Relaxed structures from a DFT study of interstitial H in amorphous In-Ga oxide (In:Ga = 2:1)

They can include metastable forms and reference structures, such as a clean host or a free molecule. Learned potentials proposed many of the starting structures, and made any amorphous part.

A periodic cell (Ga24HIn48O108, charge +1), relaxed in r2SCAN:
181
Lattice="13.109 0 0 0 13.109 0 0 0 13.109" pbc="T T T"
In 10.472 1.139 0.093
O 5.677 6.787 0.106
O 6.291 0.904 0.18
O 1.58 9.83 0.238
In 3.671 10.203 0.214
In 0.255 11.403 0.428
In 4.222 0.973 0.534
O 8.888 12.711 0.52
O 0.978 5.031 0.58
O 4.223 3.095 0.719
O 8.777 2.212 0.769
O 7.1 4.271 0.806
Ga 10.498 9.168 0.907
O 1.044 2.11 1.02
O 11.374 7.51 0.995
O 3.77 12.116 1.045
O 10.854 4.636 1.051
In 7.066 9.534 1.14
In 0.518 7.211 1.411
In 12.752 3.786 1.544
H 5.598 11.911 1.494
O 11.857 10.301 1.633
In 2.715 4.588 1.661
O 4.894 9.468 1.747
In 9.038 4.005 1.79
O 9.09 10.098 1.802
In 7.54 0.68 1.873
Ga 5.684 3.731 1.885
In 4.746 7.291 1.945
O 2.614 6.838 1.972
O 6.389 11.755 2.049
In 10.303 11.921 2.006
O 8.857 6.096 2.129
O 11.264 0.675 2.174
O 0.995 12.326 2.159
O 4.58 5.094 2.453
Ga 10.768 6.465 2.523
O 6.724 7.876 2.542
Ga 2.766 12.441 2.601
In 0.226 1.123 2.66
O 12.62 5.811 2.667
O 3.632 0.969 2.792
O 6.281 2.271 2.941
O 0.724 8.563 2.99
O 1.608 3.668 3.162
O 12.079 2.904 3.347
O 10.31 8.257 3.316
O 8.816 0.08 3.429
Ga 7.627 6.599 3.468
O 9.165 3.167 3.603
In 12.451 9.892 3.685
In 5.421 10.699 3.706
O 6.642 5.018 3.768
Ga 9.306 9.804 3.763
O 3.339 11.158 3.784
In 2.181 7.429 3.949
In 10.407 1.599 3.983
O 10.694 11.07 3.986
O 7.576 10.45 4.191
O 10.65 5.761 4.319
O 4.252 7.12 4.269
O 1.073 0.999 4.516
In 4.872 1.266 4.472
In 12.52 4.696 4.504
Ga 4.842 5.328 4.474
Ga 2.126 2.694 4.683
In 7.472 3.295 4.662
O 3.803 3.881 4.921
O 0.545 11.3 4.851
O 5.786 12.535 4.961
O 7.823 7.171 5.199
Ga 2.259 10.732 5.236
O 1.086 6.244 5.268
In 7.955 12.425 5.263
In 10.296 7.492 5.364
O 2.37 8.889 5.515
O 11.536 0.908 5.599
O 12.062 8.8 5.578
O 5.239 9.665 5.591
O 9.391 9.368 5.685
Ga 0.052 12.931 5.742
O 0.878 3.583 5.817
O 8.771 1.467 5.873
O 3.306 1.655 5.88
O 6.054 2.375 5.867
In 7.343 9.261 6.045
O 11.359 3.872 6.166
O 5.309 5.775 6.294
O 7.97 4.463 6.367
In 4.422 7.864 6.408
In 0.677 8.062 6.579
In 11.002 10.463 6.585
O 9.548 11.988 6.646
Ga 7.097 6.113 6.748
O 2.954 11.6 6.705
Ga 1.266 5.085 6.846
Ga 10.115 0.579 6.98
In 4.258 3.384 6.993
O 7.132 11.209 7.016
In 5.078 11.514 7.006
In 12.553 2.486 7.073
O 0.79 0.849 7.248
In 9.875 4.7 7.225
O 9.597 6.827 7.192
O 12.287 11.965 7.168
O 6.521 7.916 7.423
In 7.486 2.344 7.484
O 2.909 4.956 7.64
O 0.098 6.351 7.581
In 2.844 0.487 7.661
O 0.695 9.693 7.803
O 3.088 7.756 8.017
O 4.925 0.292 8.057
O 11.177 1.35 8.316
O 8.499 0.62 8.384
O 10.708 9.351 8.361
O 5.821 3.234 8.452
O 0.381 3.846 8.492
O 4.538 10.217 8.602
O 3.111 2.341 8.729
O 8.884 3.418 8.685
O 7.131 5.828 8.749
In 2.508 10.143 8.703
Ga 10.269 7.572 8.772
In 7.994 11.722 8.862
In 12.936 12.953 8.946
Ga 3.053 6.206 9.006
O 10.645 5.488 9.068
Ga 7.001 7.776 9.248
O 2.063 12.283 9.309
In 12.71 5.633 9.448
Ga 1.548 2.841 9.51
In 12.526 9.56 9.463
O 7.433 9.719 9.529
Ga 6.013 4.597 9.741
In 9.575 1.799 9.864
In 5.402 1.099 9.961
O 8.805 7.547 9.971
O 11.835 7.621 9.964
O 0.466 1.466 10.107
O 4.439 5.574 10.142
In 8.916 5.185 10.18
O 1.597 6.102 10.154
O 12.127 11.466 10.158
O 6.33 12.245 10.202
O 1.319 9.5 10.36
In 5.499 10.214 10.484
O 5.723 8 10.581
O 9.105 11.457 10.8
O 7.652 1.327 10.899
O 5.528 3.01 10.996
Ga 2.668 12.502 11.075
O 10.671 0.681 11.156
O 1.764 3.477 11.3
O 7.153 4.961 11.278
In 8.633 9.372 11.292
Ga 10.822 11.95 11.319
O 9.546 3.39 11.365
O 3.762 11.035 11.403
O 3.762 0.901 11.484
O 12.364 5.201 11.515
Ga 4.596 6.893 11.712
In 3.792 3.682 11.76
Ga 1.335 5.472 11.915
Ga 1.716 8.668 11.879
In 11.404 7.227 11.98
In 7.473 12.547 12.011
O 9.719 5.911 12.089
O 10.661 9.316 12.13
In 0.568 1.675 12.165
In 7.407 2.891 12.229
O 3.496 8.328 12.174
O 1.258 12.764 12.234
Ga 10.91 4.259 12.292
O 0.562 7.336 12.417
O 6.787 10.504 12.362
O 3.245 5.544 12.497
O 11.894 2.665 12.823
In 7.717 6.293 13.046
O 11.492 12.221 13.033
O 8.319 8.273 13.069

A periodic cell (Ga24HIn48O108, charge +1), relaxed in HSE06:
181
Lattice="13.109 0 0 0 13.109 0 0 0 13.109" pbc="T T T"
In 10.474 1.128 0.088
O 5.635 6.729 0.099
O 6.313 0.88 0.19
O 1.584 9.868 0.234
In 3.674 10.198 0.219
In 0.271 11.44 0.434
In 4.259 0.958 0.528
O 8.902 12.711 0.539
O 0.98 5.008 0.587
O 8.779 2.214 0.742
O 4.227 3.077 0.707
O 7.111 4.273 0.794
Ga 10.553 9.182 0.928
O 0.99 2.121 1.011
O 10.838 4.572 0.981
O 11.365 7.501 1.019
O 3.785 12.114 1.033
In 7.066 9.505 1.138
In 0.501 7.156 1.432
In 12.715 3.774 1.507
H 5.599 11.906 1.517
O 11.879 10.332 1.641
In 2.705 4.572 1.68
O 4.903 9.447 1.727
In 9.045 4.006 1.774
O 9.103 10.066 1.794
In 7.555 0.694 1.876
Ga 5.684 3.728 1.869
In 4.74 7.274 1.939
O 2.599 6.817 1.987
In 10.303 11.92 2.009
O 6.382 11.757 2.078
O 1.025 12.363 2.147
O 11.273 0.666 2.166
O 8.903 6.07 2.204
O 4.572 5.072 2.454
O 6.721 7.841 2.517
Ga 10.761 6.504 2.593
Ga 2.794 12.441 2.59
In 0.235 1.14 2.664
O 12.574 5.762 2.652
O 3.678 0.95 2.79
O 6.292 2.282 2.928
O 0.683 8.524 2.994
O 1.633 3.633 3.167
O 12.071 2.907 3.325
O 8.815 0.09 3.431
O 10.333 8.274 3.352
Ga 7.628 6.598 3.48
O 9.153 3.147 3.579
In 12.462 9.902 3.695
In 5.437 10.718 3.73
O 6.629 5.031 3.781
Ga 9.312 9.813 3.769
O 3.358 11.158 3.777
In 2.179 7.447 3.949
In 10.41 1.598 3.963
O 10.699 11.071 3.962
O 7.586 10.455 4.205
O 4.238 7.128 4.252
O 10.702 5.808 4.393
O 1.06 1.017 4.518
In 4.893 1.261 4.472
In 12.505 4.67 4.503
Ga 4.837 5.343 4.485
Ga 2.127 2.699 4.703
In 7.477 3.319 4.654
O 0.563 11.315 4.837
O 3.789 3.92 4.971
O 5.807 12.544 4.978
O 7.835 7.199 5.198
Ga 2.275 10.75 5.234
O 1.084 6.268 5.263
In 7.96 12.437 5.266
In 10.307 7.531 5.403
O 2.358 8.905 5.506
O 11.528 0.915 5.582
O 12.067 8.839 5.593
O 5.253 9.67 5.603
O 9.396 9.392 5.697
Ga 0.047 12.944 5.73
O 6.065 2.388 5.844
O 0.868 3.602 5.819
O 8.758 1.473 5.88
O 3.321 1.655 5.867
In 7.353 9.282 6.059
O 11.356 3.857 6.178
O 5.324 5.846 6.28
O 7.978 4.491 6.351
In 4.439 7.872 6.404
In 0.674 8.082 6.57
In 10.996 10.48 6.609
O 9.557 12.007 6.615
Ga 7.11 6.14 6.745
O 2.985 11.626 6.688
Ga 1.277 5.113 6.823
Ga 10.112 0.596 6.958
In 4.233 3.373 7.005
O 7.136 11.219 7.039
In 5.086 11.52 7.037
In 12.553 2.493 7.092
O 0.788 0.853 7.242
In 9.877 4.708 7.21
O 9.607 6.83 7.204
O 12.301 11.965 7.153
O 6.551 7.939 7.433
In 7.476 2.353 7.469
O 2.902 4.963 7.643
O 0.137 6.375 7.595
In 2.846 0.485 7.657
O 0.72 9.677 7.831
O 3.124 7.763 8.018
O 4.917 0.291 8.097
O 11.166 1.345 8.302
O 8.471 0.616 8.384
O 5.816 3.267 8.417
O 10.743 9.333 8.353
O 0.358 3.847 8.506
O 4.529 10.243 8.63
O 3.075 2.343 8.689
O 8.881 3.414 8.654
In 2.513 10.124 8.74
O 7.13 5.839 8.751
Ga 10.268 7.571 8.788
In 7.967 11.732 8.893
In 12.952 12.939 8.928
Ga 3.043 6.214 9.003
O 10.645 5.487 9.06
Ga 6.998 7.787 9.257
O 2.069 12.271 9.309
In 12.71 5.644 9.444
Ga 1.531 2.837 9.503
In 12.536 9.544 9.47
O 7.428 9.728 9.555
Ga 5.996 4.607 9.721
In 9.553 1.792 9.838
In 5.42 1.071 9.997
O 8.8 7.558 9.968
O 11.822 7.62 9.992
O 0.465 1.449 10.096
O 4.436 5.594 10.136
O 12.113 11.462 10.125
In 8.909 5.183 10.152
O 1.59 6.091 10.158
O 6.336 12.232 10.234
O 1.312 9.48 10.379
In 5.504 10.212 10.502
O 5.716 8.009 10.59
O 9.107 11.44 10.809
O 7.625 1.319 10.9
O 5.51 3.01 10.976
Ga 2.68 12.488 11.075
O 10.603 0.673 11.152
O 9.529 3.386 11.317
O 1.779 3.451 11.293
O 7.153 4.937 11.253
In 8.622 9.367 11.311
Ga 10.823 11.959 11.297
O 3.764 11.016 11.41
O 3.793 0.865 11.487
O 12.356 5.2 11.507
Ga 4.571 6.897 11.706
In 3.794 3.684 11.767
Ga 1.331 5.471 11.921
Ga 1.697 8.668 11.913
In 11.375 7.199 12.002
In 7.492 12.538 12.031
O 9.695 5.894 12.066
In 0.575 1.674 12.15
In 7.42 2.892 12.209
Ga 10.902 4.227 12.243
O 3.475 8.321 12.189
O 10.631 9.271 12.159
O 1.273 12.779 12.227
O 0.552 7.328 12.449
O 6.803 10.515 12.384
O 3.225 5.531 12.481
O 11.887 2.629 12.758
In 7.667 6.268 12.981
O 8.226 8.233 13.027
O 11.509 12.218 13.003

A periodic cell (Ga24HIn48O108, charge -1), relaxed in r2SCAN:
181
Lattice="13.109 0 0 0 13.109 0 0 0 13.109" pbc="T T T"
O 5.708 6.74 0.011
In 10.463 1.153 0.095
In 3.745 10.257 0.131
O 6.303 0.97 0.161
O 1.628 9.858 0.249
In 0.305 11.438 0.405
In 4.244 1.012 0.535
O 8.889 12.685 0.47
O 1.067 5.018 0.635
O 8.764 2.193 0.802
O 7.184 4.355 0.868
Ga 10.556 9.211 0.899
O 3.572 12.174 0.875
O 4.403 3.241 1.001
O 10.89 4.589 1.02
O 11.383 7.537 1.04
O 0.898 2.085 1.111
In 7.084 9.729 1.148
In 0.553 7.202 1.471
In 12.775 3.786 1.562
O 11.903 10.33 1.649
O 4.894 9.476 1.674
In 9.093 3.995 1.806
In 2.798 4.625 1.793
In 4.775 7.353 1.775
O 9.168 10.092 1.836
In 7.467 0.519 1.876
O 2.648 6.898 2.042
O 6.506 11.677 1.992
In 10.306 11.932 2.018
Ga 5.816 3.905 2.08
O 11.229 0.687 2.188
O 8.937 6.111 2.207
O 0.959 12.325 2.184
O 6.73 7.857 2.495
Ga 2.759 12.447 2.517
O 4.632 5.325 2.552
Ga 10.789 6.53 2.614
In 0.162 1.09 2.737
O 12.601 5.809 2.676
O 3.67 0.934 2.775
O 6.358 2.28 3.008
O 0.734 8.551 3.057
O 1.575 3.729 3.205
O 8.839 0.072 3.436
O 12.067 2.906 3.379
O 10.402 8.292 3.406
Ga 7.614 6.6 3.464
In 5.462 10.855 3.594
O 9.238 3.246 3.661
O 6.683 4.96 3.734
In 12.471 9.911 3.706
O 3.338 11.167 3.705
Ga 9.348 9.814 3.804
In 10.383 1.603 4.008
In 2.256 7.492 4.022
O 10.721 11.09 4.037
O 7.631 10.443 4.22
O 10.719 5.806 4.416
In 4.878 1.36 4.451
In 12.546 4.684 4.516
O 1.08 1.028 4.556
Ga 4.84 5.349 4.552
Ga 2.137 2.717 4.7
In 7.514 3.254 4.685
O 4.226 7.114 4.654
O 3.864 3.79 4.766
O 0.538 11.345 4.86
O 5.823 12.616 4.918
O 7.739 7.127 5.221
Ga 2.277 10.832 5.189
O 1.105 6.3 5.304
In 7.98 12.412 5.266
In 10.387 7.53 5.451
O 5.247 9.79 5.501
O 11.535 0.896 5.614
O 12.112 8.846 5.643
O 2.367 9.004 5.555
O 9.394 9.353 5.739
O 0.894 3.612 5.839
Ga 0.058 12.949 5.779
O 8.807 1.436 5.865
O 3.322 1.701 5.896
O 6.092 2.365 5.924
In 7.308 9.219 6.001
O 11.377 3.859 6.185
O 8.045 4.431 6.377
O 5.391 5.332 6.361
In 4.325 8.193 6.541
In 11.023 10.469 6.633
O 2.971 11.711 6.632
In 0.73 8.098 6.658
Ga 7.051 6.026 6.766
O 9.545 11.971 6.769
Ga 1.249 5.125 6.862
In 5.089 11.589 6.913
Ga 10.143 0.58 7.015
In 4.34 3.435 6.981
O 7.13 11.194 6.97
In 12.571 2.5 7.109
In 9.922 4.734 7.241
O 9.593 6.849 7.229
O 12.285 11.991 7.204
O 0.795 0.869 7.27
O 6.39 7.859 7.374
In 7.538 2.377 7.5
O 2.902 4.982 7.626
O 0.051 6.375 7.596
In 2.862 0.533 7.658
O 0.681 9.742 7.866
O 4.934 0.296 8.006
O 2.936 7.782 8.032
O 11.201 1.364 8.347
O 8.525 0.654 8.391
O 10.706 9.35 8.404
O 4.521 10.121 8.415
O 0.379 3.883 8.504
O 5.866 3.135 8.572
O 3.116 2.392 8.693
O 8.937 3.441 8.695
O 7.117 5.805 8.755
Ga 10.264 7.569 8.824
In 2.497 10.159 8.795
In 8.094 11.688 8.772
Ga 3.03 6.211 9.005
In 12.971 12.963 8.985
O 10.653 5.509 9.104
Ga 6.979 7.739 9.214
O 2.057 12.267 9.272
O 7.471 9.674 9.423
Ga 1.572 2.885 9.508
In 12.724 5.657 9.489
In 12.514 9.562 9.522
Ga 5.965 4.558 9.835
In 5.492 1.145 9.879
In 9.567 1.818 9.888
O 8.78 7.523 9.994
O 11.828 7.627 10.016
O 0.524 1.484 10.116
O 4.466 5.677 10.069
O 6.424 12.22 10.069
In 8.907 5.17 10.2
O 1.593 6.162 10.181
O 12.134 11.479 10.182
In 5.543 10.241 10.336
O 1.3 9.458 10.41
O 5.703 8.048 10.528
O 9.124 11.422 10.759
O 7.597 1.382 10.882
Ga 2.738 12.478 11.026
O 5.436 3.069 11.103
O 10.606 0.653 11.166
O 3.717 10.881 11.224
O 4.015 0.657 11.282
O 1.708 3.566 11.267
O 7.16 4.942 11.296
In 8.599 9.371 11.279
Ga 10.812 11.935 11.342
O 9.544 3.392 11.381
O 12.369 5.224 11.553
Ga 4.601 6.876 11.648
Ga 1.386 5.472 11.945
Ga 1.739 8.654 11.936
In 7.453 12.564 11.95
In 3.705 3.529 12.033
In 11.414 7.209 12.034
O 9.712 5.924 12.114
O 10.668 9.315 12.13
O 1.283 12.756 12.147
In 0.655 1.694 12.197
O 3.506 8.273 12.245
In 7.329 2.883 12.318
Ga 10.936 4.224 12.28
O 6.784 10.526 12.259
O 3.283 5.526 12.472
O 0.578 7.327 12.482
O 11.912 2.63 12.746
H 2.822 1.971 12.859
O 11.515 12.228 13.039
In 7.757 6.335 13.07
O 8.277 8.345 13.09

A periodic cell (Ga24HIn48O108, charge -1), relaxed in HSE06:
181
Lattice="13.109 0 0 0 13.109 0 0 0 13.109" pbc="T T T"
In 10.461 1.133 0.095
In 3.741 10.248 0.107
O 6.314 0.958 0.177
O 1.633 9.886 0.247
In 0.318 11.461 0.397
In 4.265 1.013 0.54
O 8.894 12.678 0.487
O 1.062 5.014 0.658
O 8.769 2.196 0.776
O 3.608 12.167 0.84
O 7.2 4.363 0.87
Ga 10.612 9.209 0.925
O 4.409 3.262 1.01
O 10.896 4.521 0.97
O 0.852 2.072 1.076
O 11.382 7.516 1.079
In 7.077 9.713 1.139
In 0.534 7.136 1.514
In 12.77 3.77 1.551
O 4.905 9.445 1.612
O 11.921 10.356 1.658
In 9.108 3.994 1.792
In 2.8 4.625 1.81
In 4.782 7.338 1.757
O 9.185 10.049 1.836
In 7.47 0.501 1.877
O 6.527 11.644 2.018
In 10.296 11.912 2.019
Ga 5.822 3.921 2.086
O 2.645 6.896 2.059
O 11.24 0.65 2.177
O 1.002 12.346 2.155
O 8.979 6.076 2.297
O 6.729 7.828 2.48
Ga 2.804 12.425 2.48
O 4.624 5.33 2.569
In 0.177 1.083 2.718
O 12.553 5.755 2.711
Ga 10.783 6.552 2.692
O 3.725 0.898 2.761
O 6.352 2.291 3.013
O 0.708 8.53 3.058
O 1.583 3.673 3.166
O 12.039 2.877 3.346
O 8.833 0.059 3.432
Ga 7.609 6.597 3.482
O 10.433 8.297 3.456
O 9.226 3.206 3.635
In 5.493 10.87 3.629
O 6.667 4.963 3.742
In 12.497 9.937 3.716
O 3.371 11.151 3.675
Ga 9.363 9.809 3.818
In 10.373 1.568 3.982
In 2.292 7.566 4.014
O 10.729 11.085 4.021
O 7.655 10.444 4.247
In 4.893 1.34 4.452
In 12.44 4.595 4.527
O 10.743 5.839 4.513
O 1.044 1.069 4.55
Ga 4.822 5.384 4.569
Ga 2.118 2.749 4.708
In 7.515 3.268 4.674
O 4.243 7.158 4.663
O 3.775 3.891 4.835
O 0.57 11.38 4.827
O 5.853 12.625 4.925
O 7.698 7.144 5.234
Ga 2.308 10.877 5.175
O 1.187 6.406 5.329
In 7.991 12.412 5.281
In 10.464 7.579 5.51
O 5.27 9.809 5.522
O 11.503 0.875 5.593
O 2.39 9.058 5.557
O 12.149 8.903 5.665
O 0.844 3.672 5.821
O 9.409 9.362 5.758
Ga 0.048 12.976 5.758
O 8.77 1.418 5.863
O 3.328 1.722 5.856
O 6.077 2.4 5.905
In 7.322 9.223 6.018
O 11.315 3.781 6.199
O 8.036 4.444 6.364
O 5.381 5.356 6.371
In 4.333 8.217 6.545
O 3.027 11.796 6.564
In 0.766 8.131 6.665
In 11.022 10.491 6.66
Ga 1.279 5.195 6.796
Ga 7.038 6.04 6.766
O 9.551 11.983 6.788
In 5.101 11.598 6.944
Ga 10.127 0.603 6.999
In 4.326 3.465 6.969
O 7.138 11.201 6.986
In 12.568 2.516 7.162
In 9.904 4.747 7.227
O 9.616 6.856 7.23
O 12.327 11.982 7.179
O 0.792 0.89 7.251
O 6.388 7.881 7.389
In 7.515 2.391 7.486
In 2.873 0.554 7.627
O 2.874 4.981 7.645
O 0.069 6.392 7.59
O 0.727 9.728 7.917
O 4.937 0.309 8.017
O 2.965 7.786 8.042
O 11.184 1.354 8.338
O 8.491 0.668 8.388
O 10.748 9.323 8.392
O 4.508 10.148 8.433
O 0.345 3.87 8.541
O 5.851 3.146 8.565
O 3.088 2.401 8.65
O 8.923 3.443 8.67
O 7.113 5.815 8.755
Ga 10.265 7.561 8.839
In 8.084 11.703 8.785
In 2.512 10.129 8.888
Ga 3.014 6.212 9.01
In 13.015 12.931 8.952
O 10.651 5.508 9.093
Ga 6.972 7.747 9.221
O 2.074 12.257 9.255
O 7.472 9.681 9.438
Ga 1.564 2.877 9.506
In 12.723 5.664 9.474
In 12.521 9.54 9.532
Ga 5.954 4.562 9.828
In 5.501 1.145 9.883
In 9.547 1.822 9.864
O 8.774 7.529 9.989
O 11.816 7.618 10.044
O 0.532 1.454 10.092
O 4.465 5.694 10.064
O 12.124 11.474 10.139
O 6.433 12.222 10.078
In 8.911 5.165 10.184
O 1.58 6.148 10.189
In 5.561 10.25 10.342
O 5.699 8.061 10.536
O 1.277 9.439 10.456
O 9.135 11.397 10.752
O 7.574 1.382 10.889
Ga 2.752 12.489 11.01
O 5.429 3.082 11.107
O 10.52 0.643 11.168
O 3.721 10.878 11.202
O 4.02 0.666 11.262
O 9.542 3.395 11.334
O 1.715 3.529 11.275
O 7.169 4.925 11.276
In 8.593 9.364 11.291
Ga 10.818 11.95 11.304
O 12.367 5.212 11.542
Ga 4.574 6.879 11.635
In 7.474 12.565 11.947
Ga 1.368 5.451 11.952
Ga 1.706 8.634 11.984
In 3.707 3.524 12.052
O 9.693 5.91 12.109
In 11.394 7.176 12.062
O 1.297 12.76 12.131
In 0.644 1.677 12.167
Ga 10.945 4.18 12.242
O 3.48 8.268 12.23
O 10.64 9.254 12.165
In 7.33 2.879 12.317
O 6.802 10.553 12.263
O 3.252 5.508 12.457
O 0.555 7.31 12.529
O 11.899 2.579 12.68
H 2.846 1.961 12.896
In 7.71 6.313 12.996
O 8.173 8.314 13.048
O 11.531 12.214 12.997
O 5.665 6.677 13.104

A periodic cell (Ga24HIn48O108, charge +1), relaxed in r2SCAN:
181
Lattice="13.109 0 0 0 13.109 0 0 0 13.109" pbc="T T T"
O 5.762 6.781 0.032
In 10.44 1.113 0.083
O 8.476 8.557 0.093
O 5.956 0.692 0.168
In 7.813 6.582 0.314
O 1.513 9.644 0.324
In 3.653 10.181 0.274
O 1.114 4.74 0.483
In 0.223 11.322 0.476
In 3.707 0.984 0.635
O 8.831 12.711 0.554
O 4.281 3.085 0.747
O 1.603 1.636 0.841
O 8.763 2.205 0.789
O 7.174 4.339 0.805
Ga 10.405 9.222 0.835
O 10.901 4.614 0.935
O 11.381 7.593 1.009
O 3.328 12.07 0.995
In 7.094 9.854 1.184
In 0.569 7.518 1.407
In 2.802 4.577 1.638
In 12.773 3.984 1.652
O 4.943 9.435 1.744
O 11.851 10.253 1.654
In 9.111 4.002 1.77
In 7.423 0.529 1.893
Ga 5.757 3.717 1.852
In 4.792 7.288 1.872
O 9.147 10.211 1.899
O 2.608 6.821 1.957
O 6.433 11.734 2.038
In 10.352 11.974 2.04
O 11.326 0.742 2.144
O 8.992 6.087 2.208
O 6.863 7.699 2.305
O 0.808 12.257 2.271
O 4.659 5.11 2.426
In 0.337 1.22 2.515
O 12.705 5.937 2.624
Ga 10.846 6.618 2.591
Ga 2.609 12.342 2.678
O 3.551 0.853 2.884
O 6.313 2.236 2.927
O 1.632 3.48 3.004
O 0.808 8.651 3.106
O 8.858 0.143 3.445
O 12.122 2.988 3.351
O 10.321 8.31 3.387
Ga 7.666 6.57 3.488
O 9.252 3.247 3.633
In 5.431 10.839 3.642
In 12.479 9.973 3.71
O 6.698 4.986 3.796
Ga 9.356 9.879 3.812
O 3.314 11.072 3.781
In 10.46 1.629 3.925
In 2.233 7.389 3.955
O 10.746 11.147 4.046
O 4.312 7.128 4.231
O 7.613 10.484 4.225
O 10.744 5.848 4.344
O 1.017 1.016 4.457
In 4.874 1.291 4.451
Ga 4.889 5.328 4.451
Ga 2.105 2.661 4.644
In 12.518 4.77 4.572
In 7.541 3.248 4.687
O 3.78 3.914 4.867
O 0.585 11.302 4.901
O 5.805 12.59 4.955
O 7.851 7.213 5.182
O 1.096 6.222 5.261
Ga 2.274 10.665 5.253
In 7.975 12.47 5.263
In 10.306 7.545 5.421
O 5.242 9.719 5.542
O 11.518 0.973 5.599
O 2.406 8.828 5.564
O 12.072 8.839 5.591
O 9.41 9.418 5.739
Ga 0.037 12.961 5.698
O 0.89 3.595 5.776
O 8.716 1.516 5.91
O 3.287 1.679 5.852
O 6.034 2.421 5.882
In 7.347 9.341 6.036
O 11.386 3.96 6.249
O 5.337 5.794 6.277
O 7.976 4.472 6.383
In 4.452 7.898 6.38
In 0.657 8.062 6.565
In 11.015 10.504 6.633
Ga 7.135 6.162 6.695
O 2.96 11.565 6.691
O 9.55 12.041 6.684
In 4.275 3.379 6.942
Ga 1.292 5.064 6.862
Ga 10.108 0.638 6.976
O 7.134 11.274 7.016
In 5.076 11.498 6.968
In 12.565 2.513 7.073
O 12.302 12.008 7.142
O 0.791 0.875 7.21
O 9.605 6.827 7.213
In 9.846 4.695 7.313
O 6.517 7.989 7.375
In 2.81 0.439 7.579
In 7.463 2.361 7.551
O 2.941 4.922 7.648
O 0.136 6.349 7.586
O 0.697 9.652 7.842
O 4.884 0.273 7.973
O 3.162 7.751 8.038
O 11.188 1.394 8.307
O 8.507 0.686 8.44
O 10.768 9.323 8.366
O 5.775 3.247 8.505
O 0.462 3.858 8.476
O 4.551 10.245 8.606
O 3.192 2.249 8.741
O 7.204 5.947 8.659
In 2.527 10.076 8.694
O 8.858 3.44 8.763
Ga 10.3 7.571 8.789
In 7.965 11.811 8.866
In 12.964 12.95 8.933
Ga 3.092 6.195 9.001
O 10.655 5.522 9.122
Ga 7.024 7.877 9.195
O 2.034 12.22 9.257
Ga 1.637 2.844 9.498
Ga 6.101 4.735 9.531
In 12.751 5.646 9.456
In 12.546 9.539 9.527
O 7.441 9.798 9.513
In 5 1.04 9.919
In 9.67 1.812 9.892
O 8.811 7.624 9.96
O 11.862 7.597 10.022
O 0.508 1.494 10.057
O 4.496 5.531 10.111
O 12.072 11.466 10.069
O 1.643 6.13 10.161
O 6.279 12.377 10.201
In 8.963 5.304 10.317
O 1.349 9.497 10.406
O 5.721 8.031 10.511
In 5.502 10.266 10.485
O 9.136 11.526 10.777
O 7.108 4.789 11.084
Ga 2.534 12.323 11.072
O 10.893 0.743 11.163
O 8.037 1.295 11.202
O 1.921 3.499 11.235
O 5.566 2.572 11.273
In 8.688 9.437 11.263
Ga 10.868 11.988 11.311
O 9.73 3.472 11.369
O 3.731 10.957 11.428
O 3.457 0.803 11.487
O 12.394 5.171 11.505
Ga 4.672 6.916 11.67
In 3.963 3.72 11.754
Ga 1.446 5.426 11.912
Ga 1.753 8.584 11.876
In 11.375 7.172 12.029
In 7.481 12.543 11.989
In 0.707 1.555 12.103
O 10.737 9.337 12.065
O 0.996 12.521 12.055
In 7.598 3.037 12.165
O 9.535 6.095 12.201
O 3.531 8.297 12.217
Ga 11.18 4.042 12.297
O 6.819 10.515 12.27
O 0.618 7.223 12.445
O 3.349 5.561 12.476
H 5.862 1.409 12.607
O 12.127 2.532 13
O 11.405 12.164 13.079
